Relaxed point defects in Ni5Ge2 (P63cm)

Each is one defect in a periodic cell, named by the atoms that it adds and removes. Nearby atoms may have rearranged, and its site needn't be the most stable one. Unless it was free, the lattice is the bulk crystal's, which may come from another functional.

One interstitial Ag atom (AgGe36Ni90), relaxed in r2SCAN with the lattice free:
127
Lattice="-0.0201 -11.7019 -0.0109 10.1432 -5.8336 -0.0267 -0.0256 0.0114 12.3063" pbc="T T T"
Ni 10.108 -17.495 0.026
Ni 6.745 -11.672 -0.022
Ni 3.376 -5.804 -0.005
Ge 7.757 -9.71 0.85
Ge 7.877 -13.57 0.877
Ge 4.524 -11.687 0.852
Ge 1.063 -9.709 0.881
Ge 4.505 -7.718 0.871
Ge 1.182 -5.911 0.867
Ge 7.907 -5.825 0.894
Ge 4.464 -3.88 0.886
Ge 1.187 -1.829 0.894
Ni 10.129 -9.71 1.172
Ni 3.362 -9.707 1.637
Ni 6.735 -15.554 1.716
Ni 3.392 -13.607 1.782
Ni 10.113 -13.601 1.781
Ni 6.743 -7.737 1.787
Ni 9.177 -15.9 2.105
Ni 5.841 -13.253 2.115
Ni 1.852 -11.614 2.112
Ni 8.647 -11.581 2.114
Ni 5.771 -10.047 2.116
Ni 2.461 -7.453 2.137
Ni 9.245 -7.49 2.104
Ni 5.227 -5.791 2.133
Ni 2.365 -4.184 2.122
Ni 4.243 -11.664 3.248
Ni 8.017 -13.792 3.267
Ni 1.198 -9.472 3.279
Ni 7.871 -9.461 3.263
Ni 4.639 -7.953 3.27
Ni 0.903 -5.906 3.279
Ni 7.657 -5.838 3.28
Ni 4.616 -3.648 3.275
Ni 1.332 -2.019 3.295
Ge 10.112 -17.518 3.61
Ge 6.772 -11.649 3.642
Ge 10.126 -9.671 3.606
Ge 3.36 -5.79 3.645
Ge 6.76 -15.568 4.221
Ge 3.355 -9.686 4.156
Ge 3.432 -13.614 4.29
Ge 10.108 -13.595 4.328
Ge 6.722 -7.718 4.337
Ni 9.061 -15.713 4.625
Ni 5.791 -13.502 4.632
Ni 2.085 -11.547 4.606
Ni 8.88 -11.479 4.643
Ni 5.598 -9.897 4.634
Ni 9.143 -7.681 4.631
Ni 2.193 -4.035 4.642
Ni 2.381 -7.654 4.653
Ni 5.448 -5.744 4.657
Ni 8.148 -13.73 5.848
Ni 4.28 -11.816 5.816
Ni 7.696 -9.405 5.787
Ni 0.892 -6.07 5.846
Ni 1.631 -1.917 5.805
Ni 1.145 -9.47 5.881
Ni 4.688 -7.908 5.861
Ni 7.637 -5.797 5.859
Ni 4.512 -3.582 5.858
Ni -0.001 -3.762 5.971
Ni 6.767 -11.659 6.142
Ni 3.353 -5.793 6.14
Ni -0.002 -0.013 6.127
Ge 8.979 -15.607 7.007
Ge 5.673 -13.609 7.001
Ge 9.022 -11.608 7.039
Ge 2.291 -11.501 6.972
Ge 5.561 -9.741 7.019
Ge 2.259 -7.76 7.033
Ge 8.826 -7.782 6.996
Ge 5.592 -5.774 7.028
Ge 2.202 -3.895 7.044
Ni 3.419 -13.613 7.822
Ni 10.108 -13.616 7.871
Ni 6.668 -7.752 7.95
Ni 6.725 -15.564 7.953
Ni 3.354 -9.659 7.989
Ni 7.66 -13.256 8.25
Ni 4.872 -11.646 8.246
Ni 7.638 -10.06 8.23
Ni 0.874 -10.09 8.297
Ni 10.074 -9.792 8.314
Ni 4.249 -7.365 8.274
Ni 1.502 -5.821 8.266
Ni 8.279 -5.818 8.279
Ni 4.278 -4.212 8.268
Ag 0.902 -1.598 8.251
Ni 8.828 -15.324 9.413
Ni 5.469 -13.825 9.41
Ni 2.512 -11.621 9.42
Ni 5.458 -9.486 9.431
Ni 2.084 -7.978 9.444
Ni 5.847 -5.793 9.445
Ni 9.175 -11.674 9.486
Ni 8.806 -7.972 9.462
Ni 2.118 -3.693 9.499
Ge 6.713 -11.658 9.77
Ge 3.342 -5.795 9.81
Ge 10.043 -17.43 9.888
Ge 3.334 -13.61 10.413
Ge 10.092 -13.606 10.425
Ge 6.709 -15.546 10.479
Ge 3.352 -9.701 10.512
Ge 6.701 -7.755 10.476
Ge 10.103 -9.687 10.705
Ni 7.752 -13.458 10.796
Ni 4.639 -11.683 10.786
Ni 7.743 -9.858 10.788
Ni 1.015 -9.827 10.82
Ni 4.386 -7.598 10.796
Ni 1.253 -5.832 10.802
Ni 7.982 -5.802 10.824
Ni 4.403 -3.991 10.81
Ni 1.013 -1.724 10.854
Ni 8.84 -15.337 12.002
Ni 5.485 -13.829 12.019
Ni 9.226 -11.713 12.019
Ni 2.457 -11.622 12.006
Ni 5.43 -9.511 12.005
Ni 2.139 -7.981 12.025
Ni 8.803 -7.936 12.009
Ni 5.835 -5.811 12.036
Ni 2.143 -3.611 12.021
